Relaxed surfaces of Ti3ZnN (Cmcm)

Miller indices refer to the conventional cell with roughly a = 3.1 Å, b = 10.6 Å, c = 8.3 Å. A slab's termination, or an adsorbate's site, needn't be the most stable one. Unless it was free, the lattice is the bulk crystal's, which may come from another functional.

A (130) slab with H added as an adsorbate (1 H, 8 N, 24 Ti and 8 Zn atoms), relaxed in r2SCAN with the first 20 atoms held:
41
Lattice="7.027 0 0 0 8.2921 0 0 0 22.7557" pbc="T T F"
Zn 1.959 6.219 6.181
Ti 6.969 4.471 6.481
Ti 4.642 6.219 6.511
Ti 6.969 7.967 6.481
N 5.023 0.029 6.58
N 5.023 4.117 6.58
Ti 3.064 0.367 7.001
Ti 5.329 2.073 7.044
Ti 3.064 3.779 7.001
Zn 0.987 2.073 7.093
Zn 0.067 6.219 8.378
Ti 5.061 4.486 8.717
Ti 2.78 6.219 8.69
Ti 5.061 7.952 8.717
N 3.037 0.008 9.015
N 3.037 4.138 9.015
Ti 1.02 0.348 9.207
Ti 1.02 3.798 9.207
Ti 3.421 2.073 9.259
Zn 6.051 2.073 9.536
Zn 5.015 6.219 10.722
Ti 0.626 6.219 10.999
Ti 3.021 4.5 11.055
Ti 3.021 7.939 11.055
N 1.002 4.155 11.246
N 1.002 8.283 11.246
Ti 6.002 0.328 11.53
Ti 1.257 2.073 11.539
Ti 6.002 3.818 11.53
Zn 3.975 2.073 11.837
Zn 3.059 6.219 13.191
Ti 5.71 6.219 13.227
Ti 0.982 4.504 13.256
Ti 0.982 7.934 13.256
Ti 6.417 2.073 13.739
N 6.059 4.184 13.652
N 6.059 8.254 13.652
Ti 4.122 0.416 13.812
Ti 4.122 3.73 13.812
Zn 2.025 2.073 14.014
H 4.747 2.073 14.729

A (130) slab with N added as an adsorbate (9 N, 24 Ti and 8 Zn atoms), relaxed in r2SCAN with the first 20 atoms held:
41
Lattice="7.027 0 0 0 8.2921 0 0 0 22.7557" pbc="T T F"
Zn 1.959 6.219 6.181
Ti 6.969 4.471 6.481
Ti 4.642 6.219 6.511
Ti 6.969 7.967 6.481
N 5.023 0.029 6.58
N 5.023 4.117 6.58
Ti 3.064 0.367 7.001
Ti 5.329 2.073 7.044
Ti 3.064 3.779 7.001
Zn 0.987 2.073 7.093
Zn 0.067 6.219 8.378
Ti 5.061 4.486 8.717
Ti 2.78 6.219 8.69
Ti 5.061 7.952 8.717
N 3.037 0.008 9.015
N 3.037 4.138 9.015
Ti 1.02 0.348 9.207
Ti 1.02 3.798 9.207
Ti 3.421 2.073 9.259
Zn 6.051 2.073 9.536
Zn 5.018 6.219 10.709
Ti 3.025 4.486 11.049
Ti 0.644 6.219 10.996
Ti 3.025 7.953 11.049
N 1.005 4.149 11.25
N 1.005 8.29 11.25
Ti 6.012 0.334 11.527
Ti 1.279 2.073 11.514
Ti 6.012 3.812 11.527
Zn 3.991 2.073 11.838
Zn 3.013 6.219 13.164
Ti 5.743 6.22 13.179
Ti 0.977 4.5 13.262
Ti 0.977 7.94 13.262
N 6.056 4.209 13.651
N 6.055 8.23 13.651
Ti 6.197 2.073 13.819
Ti 4.123 0.279 13.86
Ti 4.124 3.868 13.861
Zn 2.04 2.074 14.081
N 4.226 2.074 14.517

A (130) slab with N added as an adsorbate (9 N, 24 Ti and 8 Zn atoms), relaxed in r2SCAN with the first 20 atoms held:
41
Lattice="7.027 0 0 0 8.2921 0 0 0 22.7557" pbc="T T F"
Zn 1.959 6.219 6.181
Ti 6.969 4.471 6.481
Ti 4.642 6.219 6.511
Ti 6.969 7.967 6.481
N 5.023 0.029 6.58
N 5.023 4.117 6.58
Ti 3.064 0.367 7.001
Ti 5.329 2.073 7.044
Ti 3.064 3.779 7.001
Zn 0.987 2.073 7.093
Zn 0.067 6.219 8.378
Ti 5.061 4.486 8.717
Ti 2.78 6.219 8.69
Ti 5.061 7.952 8.717
N 3.037 0.008 9.015
N 3.037 4.138 9.015
Ti 1.02 0.348 9.207
Ti 1.02 3.798 9.207
Ti 3.421 2.073 9.259
Zn 6.051 2.073 9.536
Zn 5.091 6.219 10.752
Ti 3.055 4.469 11.027
Ti 3.055 7.969 11.027
Ti 0.721 6.219 11.143
N 1.002 0.013 11.248
N 1.002 4.133 11.248
Ti 5.975 0.356 11.52
Ti 1.256 2.073 11.514
Ti 5.975 3.79 11.52
Zn 3.94 2.073 11.905
Zn 3.045 6.219 13.2
Ti 0.962 4.342 13.27
N 0.789 6.219 13.307
Ti 5.837 6.219 13.294
Ti 0.962 8.096 13.27
N 5.999 0.026 13.657
N 5.999 4.12 13.657
Ti 4.061 0.31 13.784
Ti 6.335 2.073 13.761
Ti 4.061 3.836 13.784
Zn 2.109 2.073 14.143

A (112) slab (20 N, 60 Ti and 20 Zn atoms), relaxed in r2SCAN:
100
Lattice="10.3105 0 0 -1.8208 10.9137 0 0 0 26.7019" pbc="T T F"
N 10.269 0.025 7.689
N 5.182 0.258 7.661
Zn 1.596 3.06 7.967
Zn 0.718 8.258 7.975
Ti 3.926 1.586 8.084
Ti 2.979 6.958 8.125
Ti 6.833 0.688 8.48
Ti 9.689 1.614 8.505
Ti 8.713 7.038 8.504
Ti 5.931 6.143 8.611
Ti -0.17 10.749 8.551
Ti 7.335 9.794 8.732
Ti 8.206 4.348 8.776
Ti 0.68 5.385 8.769
Zn 5.023 8.568 9.044
Ti 2.689 9.925 8.959
Zn 5.889 3.16 9.062
Ti 3.594 4.495 9.162
N 3.337 0.553 9.693
N 8.53 0.522 9.753
N 2.42 6.042 9.78
N 7.591 5.986 9.808
Zn -1.041 8.919 10.314
Ti 2.14 2.094 10.388
Zn -0.147 3.467 10.385
Ti 1.237 7.568 10.468
Ti 7.842 2.172 10.811
Ti 4.146 6.715 10.8
Ti 5.016 1.275 10.855
Ti 6.954 7.63 10.855
Ti 9.275 5.882 11.031
Ti 5.465 10.386 11.033
Ti 10.156 0.412 11.118
Ti 6.396 4.932 11.093
Ti 0.897 10.51 11.4
Ti 1.804 5.062 11.453
Zn 3.179 9.128 11.549
Zn 4.081 3.663 11.608
N 1.532 1.114 12.133
N 6.676 1.103 12.139
N 0.604 6.588 12.168
N 5.758 6.575 12.17
Zn 8.341 4.015 12.743
Zn 7.402 9.468 12.777
Ti 0.336 2.636 12.859
Ti -0.595 8.121 12.86
Ti 3.19 1.778 13.23
Ti 6.041 2.724 13.237
Ti 5.109 8.203 13.248
Ti 2.257 7.263 13.282
Ti 8.35 0.975 13.42
Ti 5.498 0.036 13.454
Ti 4.566 5.514 13.465
Ti 7.417 6.46 13.472
Ti 0.891 0.118 13.842
Ti -0.039 5.602 13.843
Zn 1.384 9.684 13.925
Zn 2.265 4.223 13.959
N 4.849 1.664 14.532
N 10.003 1.651 14.534
N 3.931 7.135 14.563
N 9.075 7.124 14.569
Zn 6.526 4.576 15.094
Ti 8.803 3.176 15.249
Zn 5.607 10.024 15.153
Ti 7.889 8.642 15.302
Ti 4.21 3.306 15.609
Ti 0.45 7.826 15.584
Ti 1.332 2.356 15.671
Ti 3.321 8.766 15.669
Ti 3.653 0.609 15.847
Ti 5.59 6.963 15.847
Ti 6.461 1.523 15.901
Ti 2.765 6.067 15.891
Ti 9.369 0.671 16.234
Zn 0.443 4.772 16.317
Ti 8.466 6.145 16.314
Zn -0.483 10.233 16.388
N 8.186 2.196 16.922
N 3.016 2.253 16.894
N 2.077 7.716 16.949
N 7.269 7.685 17.009
Ti 7.013 3.744 17.54
Zn 4.718 5.079 17.64
Ti 6.097 9.227 17.743
Zn 3.763 10.584 17.658
Ti -0.384 2.853 17.933
Ti 2.401 3.89 17.926
Ti 1.451 9.358 17.97
Ti 4.676 2.095 18.091
Ti 1.894 1.2 18.198
Ti 0.918 6.624 18.197
Ti 3.774 7.55 18.222
Ti -1.354 8.403 18.151
Ti 7.627 1.28 18.577
Ti 6.681 6.652 18.618
Zn 9.011 5.178 18.735
Zn 8.068 10.894 18.726
N 5.424 7.981 19.041
N 0.338 8.213 19.013

A (132) slab (12 N, 36 Ti and 12 Zn atoms), relaxed in r2SCAN:
60
Lattice="7.027 0 0 -3.0197 9.4998 0 0 0 26.3694" pbc="T T F"
Zn 3.041 1.559 7.533
Ti 0.427 1.771 7.631
Ti 3.842 8.191 7.844
N 0.011 3.687 8.088
Ti 1.993 4.055 8.22
Ti 5.044 3.204 8.277
N 2.004 8.381 8.294
Zn 4.062 5.692 8.559
Ti 0.046 8.551 8.581
Ti -0.379 5.514 8.962
Ti 5.393 0.624 9.283
Zn 0.986 0.352 9.675
Ti 2.045 7.031 9.752
Ti 0.012 2.93 10.126
N 0.032 7.228 10.118
Ti 2.994 2.045 10.172
N 5.01 2.504 10.181
Ti -2.017 7.371 10.515
Zn 2.035 4.555 10.74
Ti 4.714 4.464 10.899
Ti 0.281 8.909 11.407
Zn 2.984 8.788 11.62
Ti -0.008 5.953 11.752
N 3.016 1.359 12.148
Ti 5.016 1.814 12.082
N 5.021 6.115 12.178
Ti 0.998 0.933 12.279
Ti 3.02 6.279 12.593
Zn 0.033 3.436 12.73
Ti 2.696 3.29 12.959
Ti -1.68 7.793 13.41
Zn 0.983 7.647 13.64
Ti 5.023 4.805 13.776
Ti 3.038 0.65 14.09
N 1.019 0.225 14.221
N 3.022 4.968 14.192
Ti 3.027 9.269 14.287
Ti 1.024 5.13 14.618
Zn 5.059 2.295 14.75
Ti 0.735 2.174 14.963
Ti 3.329 6.619 15.47
Zn -1.019 6.528 15.629
Ti 3.032 3.712 15.855
Ti 1.004 8.153 16.243
N 3.033 8.579 16.188
Ti -1.978 9.038 16.198
N 0.984 3.855 16.251
Ti -1.029 4.052 16.617
Zn 3.05 1.231 16.694
Ti 5.67 0.959 17.086
Ti 1.395 5.569 17.407
Ti 0.97 2.532 17.788
Zn 3.981 5.391 17.81
N 6.039 2.702 18.076
Ti -0.977 7.028 18.149
Ti 2.999 7.879 18.093
N 1.005 7.396 18.281
Ti 4.201 2.893 18.525
Ti 0.589 9.312 18.738
Zn 0.994 0.024 18.836

A (131) slab (10 N, 30 Ti and 10 Zn atoms), relaxed in r2SCAN with the first 20 atoms held:
50
Lattice="7.027 0 0 2.0037 8.61 0 0 0 25.4134" pbc="T T F"
Ti 8.354 8.038 10.768
Ti 1.023 1.908 10.885
Zn 3.996 7.962 11.041
N 6.039 1.497 11.068
Zn 3.059 3.642 11.095
Ti 4.029 1.087 11.251
Ti 5.728 3.566 11.367
Ti 8.05 5.234 11.814
N 6.039 5.49 12.184
Ti 4.029 5.747 12.553
Ti 6.35 7.415 13.001
Ti 6.046 1.284 13.117
N 4.036 0.873 13.3
Zn 1.056 3.018 13.327
Zn 1.992 7.338 13.273
Ti 2.025 0.463 13.483
Ti 3.725 2.942 13.599
Ti 6.046 4.61 14.047
N 4.036 4.866 14.416
Ti 2.025 5.123 14.785
Ti 4.833 6.422 7.609
N 3.021 6.932 7.804
Ti 8.104 7.014 8.164
Ti 1.326 0.098 8.711
N 0.994 2.153 8.744
Zn 6.003 8.604 8.659
Ti 2.959 2.512 8.767
Zn 5.01 4.175 8.866
Ti 6.044 1.668 9.044
Ti 7.633 4.164 9.178
Ti 3.032 5.836 9.606
N 8.039 6.088 9.948
Ti 6.017 6.379 10.26
Ti 4.319 6.77 15.263
Ti 4.059 0.653 15.397
N 2.039 0.255 15.496
Zn 6.074 2.418 15.525
Zn 7.015 6.69 15.494
Ti 2.018 8.458 15.664
Ti 1.685 2.329 15.992
Ti 4.033 3.975 16.258
N 2.044 4.27 16.674
Ti 7.115 4.485 16.943
Ti 2.433 6.191 17.365
Ti 4.03 8.607 17.502
Zn 5.104 6.059 17.709
Zn 4.019 1.761 17.822
Ti 7.112 7.81 17.817
N 2.067 8.166 17.825
Ti 6.651 1.529 17.863

A (152) slab (14 N, 42 Ti and 14 Zn atoms), relaxed in r2SCAN:
70
Lattice="9.3234 0 0 -4.2895 8.9981 0 0 0 25.3466" pbc="T T F"
Ti 0.301 1.892 7.632
Ti 7.366 3.571 7.623
Zn -2.921 6.166 7.583
N 0.022 3.874 7.821
Ti 0.584 8.842 7.885
Ti 4.348 8.005 7.952
N 2.467 8.401 7.995
Zn 2.776 1.458 8.17
Ti 1.951 4.089 8.365
Ti -0.362 5.803 8.433
Zn 4.181 5.54 8.923
Ti 7.151 1.15 8.96
Ti 4.799 2.857 9.112
N 0.023 7.637 9.384
Ti -2.036 8.051 9.369
N 6.801 3.148 9.497
Ti 2.051 7.157 9.508
Zn 0.242 0.697 9.894
Ti -0.494 3.369 9.871
Ti 6.625 5.177 9.994
Ti 4.513 0.405 10.588
Ti 2.247 2.241 10.684
Zn 1.492 4.867 10.775
N 4.287 2.458 11.04
Ti 4.771 7.34 10.967
Ti -0.504 6.595 11.122
N -2.522 6.979 11.069
Zn 7.052 0.044 11.423
Ti 6.308 2.697 11.408
Ti 4.046 4.528 11.491
Ti -2.28 8.76 12.151
Zn -0.972 4.206 12.32
Ti -0.247 1.559 12.37
Ti 2.28 6.689 12.6
N 1.773 1.786 12.673
Ti 6.299 5.881 12.746
N 4.289 6.285 12.673
Ti 3.792 2.013 12.977
Zn 0.228 8.364 13.027
Ti 1.535 3.81 13.195
Ti 6.56 0.875 13.938
Zn 5.817 3.528 13.924
Ti 4.533 8.042 13.856
Ti -0.241 5.975 14.224
N 8.582 1.113 14.307
N 1.778 5.591 14.277
Ti 3.808 5.23 14.38
Zn -2.237 7.703 14.571
Ti 1.298 1.331 14.663
Ti -0.968 3.167 14.759
Ti 1.954 7.393 15.353
Ti 4.039 0.203 15.475
Zn 3.303 2.875 15.453
N 6.067 0.424 15.85
Ti 6.528 5.413 15.838
Ti 1.292 4.519 15.978
N -0.768 4.933 15.962
Ti 8.069 0.715 16.235
Ti 5.718 2.422 16.386
Zn 4.398 7.03 16.423
Ti -0.382 6.767 16.913
Ti -2.695 8.481 16.981
Zn 0.769 2.114 17.176
N 6.112 4.169 17.352
Ti 4.231 4.565 17.395
Ti -1.328 3.728 17.462
N -0.766 8.696 17.526
Ti 5.502 0.001 17.723
Ti 3.244 1.68 17.715
Zn 2.177 6.404 17.764

A (110) slab (8 N, 24 Ti and 8 Zn atoms), relaxed in r2SCAN:
40
Lattice="5.5323 0 0 0 8.2921 0 0 0 25.7374" pbc="T T F"
Ti 0.823 4.521 7.553
Ti 0.823 7.917 7.553
Zn 1.962 2.073 7.745
N 4.703 4.16 8.436
Ti 4.286 6.219 8.421
N 4.703 8.278 8.436
Ti 4.988 2.073 8.598
Zn 1.761 6.219 9.217
Ti 2.981 0.326 9.512
Ti 2.981 3.82 9.512
Ti 0.019 4.492 10.341
Ti 0.019 7.947 10.341
Zn 1.232 2.073 10.641
Ti 3.453 6.219 11.275
N 3.826 -0.001 11.397
N 3.826 4.147 11.397
Ti 4.215 2.073 11.46
Zn 0.908 6.219 12.178
Ti 2.125 0.341 12.505
Ti 2.125 3.805 12.505
Ti 4.697 4.487 13.232
Ti 4.697 7.951 13.232
Zn 0.382 2.073 13.559
N 2.997 0.001 14.341
N 2.997 4.145 14.341
Ti 2.608 6.219 14.277
Ti 3.37 2.073 14.463
Zn 0.059 6.219 15.096
Ti 1.271 0.345 15.396
Ti 1.271 3.801 15.396
Ti 3.841 4.472 16.225
Ti 3.841 7.966 16.225
Zn 5.062 2.073 16.521
Ti 1.835 6.219 17.14
N 2.12 0.014 17.302
Ti 2.537 2.073 17.316
N 2.12 4.132 17.302
Zn 4.86 6.219 17.993
Ti 0.468 0.375 18.185
Ti 0.468 3.771 18.185

A (113) slab (12 N, 36 Ti and 12 Zn atoms), relaxed in r2SCAN with the first 22 atoms held:
60
Lattice="5.5323 0 0 2.5451 12.1145 0 0 0 26.3646" pbc="T T F"
Ti 7.624 11.304 10.954
N 6.381 7.822 11.38
Ti 5.137 4.34 11.806
Ti 0.857 1.733 11.885
N 4.684 0.692 12.388
Zn 2.595 3.712 12.396
Ti 1.705 6.243 12.388
Ti 4.675 7.255 12.387
Zn 3.785 9.786 12.38
Ti 5.524 11.765 12.89
Ti 6.775 9.158 12.969
N 5.532 5.676 13.395
Ti 4.289 2.194 13.821
Ti 2.554 11.701 13.9
Zn 1.747 1.565 14.411
Ti 6.389 4.097 14.403
Ti 3.827 5.109 14.402
Zn 2.937 7.64 14.395
N 6.381 10.66 14.403
Ti 4.675 9.619 14.905
Ti 5.927 7.012 14.984
N 4.684 3.53 15.41
N 2.515 11.969 7.634
Ti 2.317 5.94 7.93
Ti 6.774 8.599 7.946
Zn 4.135 7.924 8.217
Zn 2.964 1.977 8.402
Ti 3.428 10.485 8.381
Ti 6.381 11.491 8.368
N 6.354 4.989 8.531
Ti 0.402 1.265 8.885
Ti 4.685 4.003 8.906
N 7.255 9.973 9.39
Ti 5.912 6.58 9.741
Ti 1.739 3.87 9.883
N 5.554 2.845 10.328
Zn 3.44 5.876 10.348
Zn 4.627 11.945 10.349
Ti 2.561 8.376 10.394
Ti 5.514 9.407 10.354
Ti 3.852 1.8 10.844
Ti 3.409 0.013 15.859
Ti 7.226 9.54 15.932
Ti 5.548 1.943 16.447
Ti 2.967 2.964 16.391
Zn 3.405 11.523 16.414
Zn 2.089 5.477 16.452
N 5.523 8.504 16.463
Ti 3.8 7.487 16.907
Ti 5.143 4.779 17.047
N 3.798 1.38 17.37
Ti 5.156 10.121 17.77
Ti 6.394 7.376 17.907
Ti 2.059 0.87 18.309
N 4.716 6.381 18.271
Ti 7.215 11.979 18.385
Zn 2.579 9.452 18.466
Zn 1.39 3.417 18.56
Ti 4.26 2.688 18.855
Ti 3.206 5.441 18.86
